Relaxed structures from a DFT study of these cases:
- a 2-atom Zn cluster on bare monoclinic HfO2(-111)
- a single Zn adatom on bare monoclinic HfO2(-111)
- a 3-atom Zn cluster on bare monoclinic HfO2(-111)
- a 4-atom Zn cluster on bare monoclinic HfO2(-111)
- a 5-atom Zn cluster on bare monoclinic HfO2(-111)
- a 6-atom Zn cluster on bare monoclinic HfO2(-111)

They can include metastable forms and reference structures, such as a clean host or a free molecule. Learned potentials proposed many of the starting structures, and made any amorphous part.

A slab (Hf36O72Zn4), relaxed in r2SCAN+rVV10 with the first 36 atoms held:
112
Lattice="11.8704 0 0 -4.9449 11.0328 0 0 0 27.3" pbc="T T F"
O 7.924 3.174 2
O 2.319 6.852 2
O -3.286 10.529 2
O 10.59 0.416 2.448
O 4.985 4.093 2.448
O -0.62 7.771 2.448
O 4.385 0.5 2.553
O -1.22 4.177 2.553
O 5.045 7.855 2.553
O 8.164 0.628 2.949
Hf 9.442 2.306 2.904
O 2.559 4.306 2.949
Hf 3.837 5.984 2.904
O -3.046 7.983 2.949
Hf -1.768 9.662 2.904
O 1.771 1.988 3.136
O 8.036 5.665 3.136
O 2.431 9.343 3.136
Hf 3.79 2.556 3.16
Hf -1.815 6.234 3.16
Hf 4.451 9.911 3.16
Hf 6.25 0.095 3.445
Hf 0.579 0.316 3.425
Hf 0.645 3.772 3.445
Hf 6.844 3.994 3.425
Hf 6.91 7.45 3.445
Hf 1.239 7.671 3.425
O 5.826 2.098 3.943
O 0.221 5.776 3.943
O 6.486 9.454 3.943
O -0.571 2.208 4.154
O 5.695 5.886 4.154
O 0.09 9.564 4.154
O 8.513 3.06 4.492
O 2.908 6.738 4.492
O -2.697 10.416 4.492
O 3.737 2.903 5.132
O -1.872 6.582 5.125
O 4.399 10.25 5.128
O 6.639 0.181 5.498
O 1.036 3.856 5.496
O 7.298 7.533 5.502
O 0.227 0.268 5.733
O 6.495 3.945 5.728
O 0.885 7.624 5.74
Hf 5.482 2.026 6.03
Hf -0.111 5.701 6.03
Hf 6.154 9.377 6.036
O 4.209 0.435 6.183
O -1.389 4.101 6.17
O 4.877 7.781 6.206
Hf -0.28 2.244 6.276
Hf 5.974 5.92 6.273
Hf 0.372 9.609 6.298
Hf 8.548 3.532 6.481
Hf 2.924 7.198 6.497
Hf -2.676 10.898 6.501
O 9.649 1.671 6.587
O 4.042 5.35 6.573
O -1.559 9.034 6.593
Hf 8.373 0.082 6.73
Hf -2.836 7.452 6.744
Hf 2.76 3.768 6.753
O 1.766 1.845 7.045
O 8.023 5.506 7.049
O 2.434 9.183 7.048
O 7.223 1.925 7.275
O 1.62 5.603 7.278
O -3.979 9.294 7.278
O 4.527 2.893 7.64
O -1.136 6.509 7.612
O 5.161 10.229 7.626
O -0.24 2.76 8.28
O 6.012 6.375 8.303
O 0.461 10.174 8.284
O 8.837 3.578 8.602
O 3.26 7.246 8.633
O -2.361 10.969 8.642
O 8.048 0.009 8.826
O 2.433 3.707 8.844
O -3.218 7.344 8.831
Hf 1.425 1.796 9.347
Hf 7.623 2.003 9.325
Hf 7.732 5.414 9.257
Hf 2.087 9.131 9.276
Hf 2.044 5.687 9.407
O 0.864 7.49 9.407
Hf -3.571 9.389 9.372
O 0.195 0.133 9.517
Hf 4.499 3.252 9.603
O 6.521 3.806 9.65
Hf -1.129 6.875 9.569
Hf 5.132 10.588 9.587
Hf 5.057 7.164 9.847
O 6.349 8.824 9.801
O 5.738 1.478 9.892
Hf -1.169 3.47 9.881
O 0.111 5.155 9.864
O -1.527 8.888 9.86
Hf -0.574 10.906 9.886
O 9.485 1.612 10.212
O 4.006 5.256 10.158
O 3.299 1.746 10.292
O -2.359 5.33 10.318
O 3.933 9.043 10.303
O 0.331 2.583 10.782
O 6.688 6.342 10.836
O 1.006 9.904 10.808
Zn 7.902 7.559 11.729
Zn -2.345 9.463 12.048
Zn 1.502 6.828 12.091
Zn -0.01 8.873 12.192

A slab (Hf36O72Zn4), relaxed in r2SCAN+rVV10 with the first 36 atoms held:
112
Lattice="11.8704 0 0 -4.9449 11.0328 0 0 0 27.3" pbc="T T F"
O 7.924 3.174 2
O 2.319 6.852 2
O -3.286 10.529 2
O 10.59 0.416 2.448
O 4.985 4.093 2.448
O -0.62 7.771 2.448
O 4.385 0.5 2.553
O -1.22 4.177 2.553
O 5.045 7.855 2.553
O 8.164 0.628 2.949
Hf 9.442 2.306 2.904
O 2.559 4.306 2.949
Hf 3.837 5.984 2.904
O -3.046 7.983 2.949
Hf -1.768 9.662 2.904
O 1.771 1.988 3.136
O 8.036 5.665 3.136
O 2.431 9.343 3.136
Hf 3.79 2.556 3.16
Hf -1.815 6.234 3.16
Hf 4.451 9.911 3.16
Hf 6.25 0.095 3.445
Hf 0.579 0.316 3.425
Hf 0.645 3.772 3.445
Hf 6.844 3.994 3.425
Hf 6.91 7.45 3.445
Hf 1.239 7.671 3.425
O 5.826 2.098 3.943
O 0.221 5.776 3.943
O 6.486 9.454 3.943
O -0.571 2.208 4.154
O 5.695 5.886 4.154
O 0.09 9.564 4.154
O 8.513 3.06 4.492
O 2.908 6.738 4.492
O -2.697 10.416 4.492
O 3.741 2.894 5.129
O -1.869 6.582 5.131
O 4.392 10.252 5.131
O 6.643 0.179 5.5
O 1.034 3.863 5.495
O 7.298 7.526 5.504
O 0.223 0.27 5.73
O 6.496 3.942 5.73
O 0.888 7.626 5.737
Hf 5.491 2.017 6.032
Hf -0.122 5.705 6.028
Hf 6.144 9.387 6.053
O 4.212 0.435 6.193
O -1.395 4.108 6.167
O 4.879 7.778 6.203
Hf -0.286 2.244 6.275
Hf 5.976 5.919 6.269
Hf 0.377 9.611 6.293
Hf 8.545 3.531 6.482
Hf 2.932 7.215 6.491
Hf -2.68 10.89 6.494
O 9.648 1.676 6.595
O 4.033 5.351 6.564
O -1.554 9.032 6.585
Hf 2.769 3.761 6.73
Hf 8.388 0.067 6.761
Hf -2.835 7.455 6.75
O 1.764 1.843 7.033
O 8.024 5.511 7.049
O 2.42 9.187 7.068
O 7.225 1.918 7.283
O 1.614 5.607 7.278
O -3.97 9.286 7.257
O 4.533 2.899 7.64
O -1.103 6.534 7.641
O 5.142 10.215 7.641
O -0.233 2.795 8.27
O 5.985 6.335 8.303
O 0.449 10.152 8.294
O 8.82 3.591 8.602
O 3.242 7.245 8.611
O -2.354 10.965 8.625
O 2.439 3.699 8.816
O -3.219 7.341 8.833
O 8.039 0.006 8.873
Hf 1.423 1.778 9.303
Hf 7.606 2.015 9.329
Hf 7.726 5.418 9.259
Hf 2.01 5.676 9.332
Hf 2.065 9.136 9.325
O 0.173 0.135 9.367
Hf -3.575 9.383 9.37
Hf 4.48 3.263 9.603
Hf -1.122 6.872 9.608
O 0.905 7.461 9.61
O 6.5 3.817 9.671
O 6.336 8.809 9.748
Hf 5.112 10.587 9.676
Hf 5.048 7.173 9.837
O 5.711 1.488 9.866
Hf -1.177 3.451 9.88
O 0.125 5.133 9.893
O -1.531 8.887 9.874
Hf -0.594 10.912 9.86
O 9.463 1.654 10.207
O 3.888 5.301 10.234
O 3.288 1.757 10.276
O -2.353 5.33 10.318
O 3.903 8.999 10.322
O 0.317 2.511 10.772
O 6.665 6.341 10.829
O 0.96 9.925 10.84
Zn 7.884 7.531 11.773
Zn -2.574 9.564 12.039
Zn 6.878 10.902 12.058
Zn -0.2 9.127 12.291

A slab (Hf36O72Zn4), relaxed in r2SCAN+rVV10 with the first 36 atoms held:
112
Lattice="11.8704 0 0 -4.9449 11.0328 0 0 0 27.3" pbc="T T F"
O 7.924 3.174 2
O 2.319 6.852 2
O -3.286 10.529 2
O 10.59 0.416 2.448
O 4.985 4.093 2.448
O -0.62 7.771 2.448
O 4.385 0.5 2.553
O -1.22 4.177 2.553
O 5.045 7.855 2.553
O 8.164 0.628 2.949
Hf 9.442 2.306 2.904
O 2.559 4.306 2.949
Hf 3.837 5.984 2.904
O -3.046 7.983 2.949
Hf -1.768 9.662 2.904
O 1.771 1.988 3.136
O 8.036 5.665 3.136
O 2.431 9.343 3.136
Hf 3.79 2.556 3.16
Hf -1.815 6.234 3.16
Hf 4.451 9.911 3.16
Hf 6.25 0.095 3.445
Hf 0.579 0.316 3.425
Hf 0.645 3.772 3.445
Hf 6.844 3.994 3.425
Hf 6.91 7.45 3.445
Hf 1.239 7.671 3.425
O 5.826 2.098 3.943
O 0.221 5.776 3.943
O 6.486 9.454 3.943
O -0.571 2.208 4.154
O 5.695 5.886 4.154
O 0.09 9.564 4.154
O 8.513 3.06 4.492
O 2.908 6.738 4.492
O -2.697 10.416 4.492
O 3.735 2.902 5.132
O -1.875 6.578 5.122
O 4.398 10.243 5.132
O 6.64 0.177 5.497
O 1.03 3.836 5.499
O 7.296 7.544 5.497
O 0.235 0.266 5.73
O 6.491 3.942 5.737
O 0.888 7.628 5.729
Hf 5.484 2.026 6.028
Hf -0.117 5.708 6.047
Hf 6.148 9.374 6.033
O 4.211 0.432 6.176
O -1.381 4.1 6.224
O 4.873 7.788 6.205
Hf -0.286 2.237 6.273
Hf 5.987 5.928 6.286
Hf 0.371 9.597 6.275
O 9.632 1.673 6.545
Hf 8.534 3.542 6.491
Hf 2.929 7.192 6.498
Hf -2.668 10.897 6.488
O 4.056 5.346 6.58
O -1.564 9.046 6.597
Hf 8.379 0.09 6.732
Hf -2.83 7.431 6.748
Hf 2.764 3.773 6.751
O 8.027 5.519 7.042
O 2.429 9.186 7.047
O 1.763 1.84 7.071
O 1.64 5.594 7.238
O 7.215 1.918 7.28
O -3.986 9.287 7.289
O 4.507 2.86 7.647
O -1.131 6.568 7.602
O 5.199 10.27 7.643
O -0.299 2.585 8.311
O 6.032 6.44 8.29
O 0.439 10.16 8.28
O 8.831 3.549 8.599
O 3.245 7.258 8.644
O -2.377 10.955 8.622
O 8.037 0.001 8.822
O 2.401 3.684 8.844
O -3.161 7.362 8.861
Hf 2.123 9.102 9.249
Hf 1.441 1.776 9.318
Hf 7.606 1.987 9.334
O 0.832 7.493 9.295
Hf -3.602 9.374 9.338
Hf 7.657 5.469 9.351
Hf 2.018 5.698 9.395
Hf 4.486 3.216 9.605
O 6.501 3.769 9.609
O 0.017 5.104 9.552
Hf -1.155 6.869 9.627
Hf 5.142 10.598 9.614
O 0.251 0.144 9.73
Hf -1.254 3.487 9.805
O 6.366 8.847 9.835
O 5.732 1.426 9.927
Hf 5.078 7.159 9.906
Hf -0.543 10.816 9.859
O 4.032 5.208 10.044
O 9.474 1.608 10.229
O -1.746 9.017 10.218
O 3.268 1.677 10.329
O -2.35 5.311 10.326
O 3.941 9.085 10.286
O 0.377 2.755 10.837
O 6.613 6.285 10.786
O 0.927 9.748 10.811
Zn 0.574 7.988 11.819
Zn 1.064 4.32 11.883
Zn 2.556 6.387 12.252
Zn 0.64 6.172 13.647

A slab (Hf36O72Zn4), relaxed in r2SCAN+rVV10 with the first 36 atoms held:
112
Lattice="11.8704 0 0 -4.9449 11.0328 0 0 0 27.3" pbc="T T F"
O 7.924 3.174 2
O 2.319 6.852 2
O -3.286 10.529 2
O 10.59 0.416 2.448
O 4.985 4.093 2.448
O -0.62 7.771 2.448
O 4.385 0.5 2.553
O -1.22 4.177 2.553
O 5.045 7.855 2.553
O 8.164 0.628 2.949
Hf 9.442 2.306 2.904
O 2.559 4.306 2.949
Hf 3.837 5.984 2.904
O -3.046 7.983 2.949
Hf -1.768 9.662 2.904
O 1.771 1.988 3.136
O 8.036 5.665 3.136
O 2.431 9.343 3.136
Hf 3.79 2.556 3.16
Hf -1.815 6.234 3.16
Hf 4.451 9.911 3.16
Hf 6.25 0.095 3.445
Hf 0.579 0.316 3.425
Hf 0.645 3.772 3.445
Hf 6.844 3.994 3.425
Hf 6.91 7.45 3.445
Hf 1.239 7.671 3.425
O 5.826 2.098 3.943
O 0.221 5.776 3.943
O 6.486 9.454 3.943
O -0.571 2.208 4.154
O 5.695 5.886 4.154
O 0.09 9.564 4.154
O 8.513 3.06 4.492
O 2.908 6.738 4.492
O -2.697 10.416 4.492
O 3.737 2.892 5.126
O -1.867 6.571 5.131
O 4.393 10.256 5.135
O 6.64 0.171 5.502
O 1.029 3.861 5.494
O 7.297 7.537 5.498
O 0.224 0.263 5.735
O 6.491 3.942 5.735
O 0.892 7.621 5.73
Hf 5.498 2.022 6.037
Hf -0.124 5.698 6.033
Hf 6.14 9.383 6.034
O 4.223 0.425 6.214
O -1.396 4.11 6.198
O 4.873 7.784 6.188
Hf -0.284 2.246 6.279
Hf 5.981 5.918 6.276
Hf 0.369 9.592 6.271
Hf 8.532 3.53 6.51
Hf 2.938 7.209 6.486
Hf -2.674 10.893 6.493
O 9.652 1.675 6.588
O 4.037 5.353 6.579
O -1.573 9.025 6.559
Hf 2.764 3.753 6.733
Hf -2.839 7.434 6.741
Hf 8.374 0.097 6.762
O 1.767 1.834 7.036
O 8.029 5.515 7.042
O 2.422 9.191 7.062
O 7.228 1.921 7.278
O 1.616 5.6 7.276
O -3.991 9.277 7.281
O 4.498 2.888 7.618
O -1.078 6.577 7.645
O 5.164 10.226 7.649
O -0.219 2.779 8.27
O 6.016 6.418 8.281
O 0.38 9.996 8.303
O 8.813 3.587 8.646
O 3.21 7.254 8.608
O -2.363 10.913 8.61
O 2.438 3.683 8.829
O -3.171 7.361 8.831
O 3.064 11.028 8.856
Hf 1.4 1.794 9.346
Hf 7.684 5.452 9.34
Hf 2.007 5.684 9.329
Hf 2.113 9.094 9.278
Hf -3.602 9.353 9.333
Hf 7.629 2.014 9.405
O 0.239 0.107 9.604
Hf 4.458 3.214 9.584
O 6.446 3.795 9.553
Hf -1.132 6.912 9.616
Hf 5.138 10.57 9.626
O 5.652 1.442 9.701
O 0.896 7.488 9.686
O 0.104 5.17 9.83
Hf -0.572 10.836 9.826
Hf -1.181 3.488 9.871
Hf 5.09 7.133 9.883
O 6.372 8.819 9.866
O 9.646 1.571 10.001
O 3.87 5.289 10.214
O -1.728 8.97 10.236
O 3.264 1.666 10.321
O -2.32 5.389 10.313
O 3.914 9.005 10.314
O 0.345 2.617 10.774
O 6.598 6.251 10.778
O 1.039 10.017 10.822
Zn 7.056 0.19 11.922
Zn 7.964 2.719 12.345
Zn 9.526 0.822 12.774
Zn 7.419 1.263 14.26

A slab (Hf36O72Zn4), relaxed in PBEsol with the first 36 atoms held:
112
Lattice="11.8704 0 0 -4.9449 11.0328 0 0 0 27.3" pbc="T T F"
O 7.924 3.174 2
O 2.319 6.852 2
O -3.286 10.529 2
O 10.59 0.416 2.448
O 4.985 4.093 2.448
O -0.62 7.771 2.448
O 4.385 0.5 2.553
O -1.22 4.177 2.553
O 5.045 7.855 2.553
O 8.164 0.628 2.949
Hf 9.442 2.306 2.904
O 2.559 4.306 2.949
Hf 3.837 5.984 2.904
O -3.046 7.983 2.949
Hf -1.768 9.662 2.904
O 1.771 1.988 3.136
O 8.036 5.665 3.136
O 2.431 9.343 3.136
Hf 3.79 2.556 3.16
Hf -1.815 6.234 3.16
Hf 4.451 9.911 3.16
Hf 6.25 0.095 3.445
Hf 0.579 0.316 3.425
Hf 0.645 3.772 3.445
Hf 6.844 3.994 3.425
Hf 6.91 7.45 3.445
Hf 1.239 7.671 3.425
O 5.826 2.098 3.943
O 0.221 5.776 3.943
O 6.486 9.454 3.943
O -0.571 2.208 4.154
O 5.695 5.886 4.154
O 0.09 9.564 4.154
O 8.513 3.06 4.492
O 2.908 6.738 4.492
O -2.697 10.416 4.492
O 3.735 2.898 5.131
O -1.875 6.575 5.125
O 4.397 10.246 5.128
O 6.636 0.181 5.496
O 1.033 3.856 5.494
O 7.296 7.532 5.5
O 0.229 0.266 5.729
O 6.496 3.943 5.724
O 0.887 7.622 5.735
Hf 5.478 2.021 6.024
Hf -0.115 5.697 6.024
Hf 6.15 9.371 6.029
O 4.206 0.432 6.187
O -1.392 4.098 6.172
O 4.874 7.778 6.205
Hf -0.278 2.245 6.273
Hf 5.975 5.921 6.27
Hf 0.373 9.61 6.295
Hf 8.542 3.529 6.481
Hf 2.918 7.194 6.497
Hf -2.682 10.894 6.5
O 9.648 1.671 6.586
O 4.041 5.349 6.571
O -1.56 9.034 6.585
Hf 8.373 0.083 6.733
Hf -2.834 7.453 6.747
Hf 2.76 3.769 6.755
O 1.761 1.844 7.046
O 2.428 9.182 7.05
O 8.016 5.505 7.051
O 7.224 1.921 7.272
O 1.62 5.598 7.273
O -3.98 9.29 7.276
O 4.525 2.894 7.635
O -1.136 6.509 7.609
O 5.16 10.228 7.62
O -0.24 2.763 8.276
O 6.005 6.374 8.301
O 0.458 10.171 8.282
O 8.831 3.576 8.601
O 3.256 7.243 8.633
O -2.366 10.969 8.64
O 8.044 0.004 8.824
O 2.431 3.703 8.841
O -3.22 7.339 8.826
Hf 1.422 1.789 9.34
Hf 7.622 2.002 9.321
Hf 7.729 5.408 9.254
Hf 2.084 9.123 9.273
Hf 2.043 5.685 9.401
O 0.859 7.482 9.405
Hf -3.572 9.387 9.37
O 0.191 0.127 9.518
Hf 4.495 3.248 9.597
O 6.515 3.801 9.648
Hf -1.135 6.869 9.568
Hf 5.127 10.584 9.58
Hf 5.057 7.159 9.847
O 6.347 8.824 9.809
O -1.528 8.886 9.845
O 5.735 1.478 9.889
Hf -1.169 3.465 9.875
O 0.114 5.154 9.883
Hf -0.574 10.903 9.879
O 9.482 1.607 10.204
O 3.996 5.252 10.165
O 3.297 1.741 10.289
O -2.359 5.321 10.309
O 3.933 9.039 10.294
O 0.325 2.571 10.777
O 6.684 6.334 10.833
O 1.005 9.908 10.802
Zn 7.92 7.559 11.708
Zn -2.348 9.478 12.035
Zn 1.53 6.842 12.067
Zn -0.021 8.856 12.176

A slab (Hf36O72Zn4), relaxed in rev-vdW-DF2 with the first 36 atoms held:
112
Lattice="11.8704 0 0 -4.9449 11.0328 0 0 0 27.3" pbc="T T F"
O 7.924 3.174 2
O 2.319 6.852 2
O -3.286 10.529 2
O 10.59 0.416 2.448
O 4.985 4.093 2.448
O -0.62 7.771 2.448
O 4.385 0.5 2.553
O -1.22 4.177 2.553
O 5.045 7.855 2.553
O 8.164 0.628 2.949
Hf 9.442 2.306 2.904
O 2.559 4.306 2.949
Hf 3.837 5.984 2.904
O -3.046 7.983 2.949
Hf -1.768 9.662 2.904
O 1.771 1.988 3.136
O 8.036 5.665 3.136
O 2.431 9.343 3.136
Hf 3.79 2.556 3.16
Hf -1.815 6.234 3.16
Hf 4.451 9.911 3.16
Hf 6.25 0.095 3.445
Hf 0.579 0.316 3.425
Hf 0.645 3.772 3.445
Hf 6.844 3.994 3.425
Hf 6.91 7.45 3.445
Hf 1.239 7.671 3.425
O 5.826 2.098 3.943
O 0.221 5.776 3.943
O 6.486 9.454 3.943
O -0.571 2.208 4.154
O 5.695 5.886 4.154
O 0.09 9.564 4.154
O 8.513 3.06 4.492
O 2.908 6.738 4.492
O -2.697 10.416 4.492
O 3.732 2.9 5.146
O -1.876 6.581 5.14
O 4.394 10.249 5.142
O 6.64 0.182 5.51
O 1.038 3.858 5.509
O 7.301 7.535 5.515
O 6.493 3.94 5.745
O 0.225 0.264 5.751
O 0.884 7.62 5.756
Hf 5.479 2.024 6.045
Hf -0.115 5.699 6.044
Hf 6.15 9.375 6.053
O 4.203 0.431 6.205
O -1.394 4.098 6.192
O 4.872 7.778 6.223
Hf -0.279 2.246 6.298
Hf 5.976 5.921 6.294
Hf 0.374 9.61 6.317
Hf 8.538 3.525 6.504
Hf 2.918 7.194 6.519
Hf -2.685 10.886 6.525
O 9.647 1.666 6.608
O 4.039 5.345 6.594
O -1.56 9.027 6.615
Hf 8.37 0.074 6.762
Hf 2.759 3.76 6.781
Hf -2.839 7.444 6.777
O 1.761 1.839 7.077
O 8.017 5.504 7.08
O 2.425 9.181 7.081
O 7.216 1.916 7.311
O 1.612 5.595 7.316
O -3.988 9.284 7.321
O 4.529 2.886 7.677
O -1.128 6.505 7.652
O 5.16 10.22 7.663
O -0.251 2.753 8.323
O 5.996 6.363 8.338
O 0.446 10.164 8.32
O 8.833 3.574 8.639
O 3.255 7.243 8.669
O -2.365 10.957 8.681
O 8.043 0 8.871
O 2.429 3.697 8.881
O -3.216 7.336 8.875
Hf 7.722 5.415 9.319
Hf 2.074 9.129 9.34
Hf 1.418 1.786 9.396
Hf 7.619 2 9.374
Hf 2.032 5.68 9.441
Hf -3.577 9.376 9.434
O 0.86 7.479 9.486
O 0.187 0.125 9.583
Hf -1.136 6.867 9.622
Hf 5.121 10.575 9.64
Hf 4.489 3.243 9.655
O 6.51 3.799 9.71
O 6.34 8.818 9.848
O 5.732 1.469 9.944
Hf -1.18 3.457 9.94
O 0.112 5.145 9.935
Hf 5.058 7.153 9.905
Hf -0.574 10.889 9.935
O -1.546 8.879 9.961
O 3.972 5.252 10.24
O 9.472 1.605 10.284
O 3.289 1.736 10.362
O -2.361 5.317 10.385
O 3.92 9.031 10.381
O 0.327 2.567 10.848
O 6.677 6.329 10.886
O 0.983 9.893 10.869
Zn 7.922 7.556 11.922
Zn -2.412 9.677 12.188
Zn 1.626 6.773 12.283
Zn -0.048 8.834 12.394

A slab (Hf36O72Zn4), relaxed in PBEsol with the first 36 atoms held:
112
Lattice="11.8704 0 0 -4.9449 11.0328 0 0 0 27.3" pbc="T T F"
O 7.924 3.174 2
O 2.319 6.852 2
O -3.286 10.529 2
O 10.59 0.416 2.448
O 4.985 4.093 2.448
O -0.62 7.771 2.448
O 4.385 0.5 2.553
O -1.22 4.177 2.553
O 5.045 7.855 2.553
O 8.164 0.628 2.949
Hf 9.442 2.306 2.904
O 2.559 4.306 2.949
Hf 3.837 5.984 2.904
O -3.046 7.983 2.949
Hf -1.768 9.662 2.904
O 1.771 1.988 3.136
O 8.036 5.665 3.136
O 2.431 9.343 3.136
Hf 3.79 2.556 3.16
Hf -1.815 6.234 3.16
Hf 4.451 9.911 3.16
Hf 6.25 0.095 3.445
Hf 0.579 0.316 3.425
Hf 0.645 3.772 3.445
Hf 6.844 3.994 3.425
Hf 6.91 7.45 3.445
Hf 1.239 7.671 3.425
O 5.826 2.098 3.943
O 0.221 5.776 3.943
O 6.486 9.454 3.943
O -0.571 2.208 4.154
O 5.695 5.886 4.154
O 0.09 9.564 4.154
O 8.513 3.06 4.492
O 2.908 6.738 4.492
O -2.697 10.416 4.492
O 3.734 2.897 5.132
O -1.876 6.575 5.121
O 4.397 10.24 5.132
O 6.636 0.178 5.496
O 1.027 3.836 5.497
O 7.293 7.544 5.496
O 0.236 0.265 5.726
O 6.493 3.941 5.733
O 0.89 7.626 5.724
Hf 5.48 2.022 6.022
Hf -0.12 5.704 6.041
Hf 6.144 9.369 6.027
O 4.208 0.429 6.175
O -1.385 4.098 6.219
O 4.87 7.785 6.204
Hf -0.285 2.238 6.27
Hf 5.988 5.93 6.283
Hf 0.372 9.598 6.271
O 9.632 1.672 6.547
Hf 8.529 3.538 6.492
Hf 2.923 7.189 6.497
Hf -2.674 10.894 6.488
O 4.056 5.346 6.582
O -1.564 9.046 6.595
Hf 8.379 0.091 6.734
Hf 2.764 3.775 6.753
Hf -2.829 7.432 6.75
O 8.022 5.518 7.044
O 2.423 9.184 7.048
O 1.757 1.839 7.073
O 1.639 5.59 7.235
O 7.216 1.914 7.276
O -3.985 9.283 7.286
O 4.507 2.864 7.64
O -1.132 6.568 7.596
O 5.193 10.263 7.638
O -0.296 2.598 8.306
O 6.03 6.44 8.287
O 0.439 10.159 8.278
O 8.826 3.549 8.6
O 3.243 7.255 8.642
O -2.383 10.955 8.621
O 2.401 3.683 8.84
O 3.089 11.029 8.819
O -3.163 7.361 8.859
Hf 2.121 9.095 9.246
Hf 1.439 1.774 9.313
Hf 7.606 1.984 9.33
Hf 7.655 5.464 9.345
O 0.83 7.486 9.283
Hf -3.603 9.375 9.334
Hf 2.019 5.698 9.393
Hf 4.483 3.212 9.597
O 6.498 3.765 9.604
O 0.016 5.106 9.554
Hf -1.159 6.867 9.621
Hf 5.138 10.593 9.606
O 0.244 0.143 9.716
Hf -1.253 3.486 9.804
O 5.731 1.426 9.93
Hf 5.079 7.156 9.9
O 6.367 8.848 9.852
Hf -0.544 10.811 9.853
O 4.027 5.205 10.05
O 9.473 1.603 10.221
O -1.752 9.015 10.217
O 3.27 1.674 10.317
O -2.35 5.312 10.319
O 3.942 9.079 10.28
O 0.372 2.747 10.835
O 6.608 6.275 10.782
O 0.924 9.746 10.806
Zn 0.566 7.976 11.805
Zn 1.065 4.326 11.874
Zn 2.563 6.392 12.239
Zn 0.651 6.173 13.648

A slab (Hf36O72Zn4), relaxed in rev-vdW-DF2 with the first 36 atoms held:
112
Lattice="11.8704 0 0 -4.9449 11.0328 0 0 0 27.3" pbc="T T F"
O 7.924 3.174 2
O 2.319 6.852 2
O -3.286 10.529 2
O 10.59 0.416 2.448
O 4.985 4.093 2.448
O -0.62 7.771 2.448
O 4.385 0.5 2.553
O -1.22 4.177 2.553
O 5.045 7.855 2.553
O 8.164 0.628 2.949
Hf 9.442 2.306 2.904
O 2.559 4.306 2.949
Hf 3.837 5.984 2.904
O -3.046 7.983 2.949
Hf -1.768 9.662 2.904
O 1.771 1.988 3.136
O 8.036 5.665 3.136
O 2.431 9.343 3.136
Hf 3.79 2.556 3.16
Hf -1.815 6.234 3.16
Hf 4.451 9.911 3.16
Hf 6.25 0.095 3.445
Hf 0.579 0.316 3.425
Hf 0.645 3.772 3.445
Hf 6.844 3.994 3.425
Hf 6.91 7.45 3.445
Hf 1.239 7.671 3.425
O 5.826 2.098 3.943
O 0.221 5.776 3.943
O 6.486 9.454 3.943
O -0.571 2.208 4.154
O 5.695 5.886 4.154
O 0.09 9.564 4.154
O 8.513 3.06 4.492
O 2.908 6.738 4.492
O -2.697 10.416 4.492
O 3.73 2.901 5.145
O -1.876 6.578 5.139
O 4.393 10.242 5.146
O 6.642 0.179 5.51
O 1.034 3.845 5.512
O 7.298 7.544 5.51
O 0.231 0.262 5.748
O 0.886 7.622 5.747
O 6.489 3.94 5.753
Hf 5.482 2.025 6.043
Hf 6.144 9.373 6.049
Hf -0.119 5.706 6.061
O 4.206 0.429 6.194
O -1.388 4.1 6.233
O 4.867 7.784 6.224
Hf -0.285 2.239 6.293
Hf 5.987 5.93 6.308
Hf 0.374 9.599 6.296
Hf 8.528 3.534 6.514
Hf 2.922 7.188 6.522
Hf -2.676 10.889 6.511
O 9.633 1.667 6.572
O 4.051 5.342 6.606
O -1.565 9.037 6.616
Hf 8.376 0.08 6.765
Hf 2.761 3.764 6.78
Hf -2.832 7.424 6.777
O 1.756 1.836 7.094
O 8.023 5.515 7.072
O 2.42 9.181 7.082
O 7.209 1.911 7.314
O 1.628 5.588 7.292
O -3.994 9.275 7.323
O -1.125 6.551 7.648
O 4.509 2.853 7.678
O 5.195 10.254 7.681
O -0.3 2.61 8.343
O 6.021 6.432 8.331
O 0.423 10.145 8.32
O 8.834 3.55 8.637
O 3.241 7.25 8.683
O -2.384 10.949 8.655
O 2.399 3.673 8.882
O -3.163 7.355 8.899
O 3.087 11.028 8.865
Hf 2.1 9.106 9.325
Hf 1.432 1.771 9.371
Hf 7.606 1.985 9.38
Hf 7.656 5.464 9.402
Hf 2.021 5.685 9.438
O 0.833 7.477 9.406
Hf -3.609 9.37 9.384
Hf 4.48 3.202 9.651
O 6.495 3.769 9.657
O 0.031 5.109 9.666
Hf -1.161 6.87 9.677
Hf 5.13 10.589 9.665
O 0.234 0.136 9.767
Hf -1.247 3.474 9.875
O 6.36 8.838 9.905
Hf -0.546 10.808 9.921
O 5.728 1.429 9.977
Hf 5.07 7.152 9.962
O 4.017 5.196 10.116
O 9.466 1.602 10.298
O -1.761 9.007 10.29
O 3.259 1.668 10.396
O -2.351 5.311 10.395
O 3.928 9.076 10.36
O 0.369 2.716 10.89
O 6.609 6.271 10.851
O 0.931 9.784 10.868
Zn 1.149 4.307 12.041
Zn 0.438 7.947 12.062
Zn 2.68 6.543 12.348
Zn 0.955 6.101 14.1
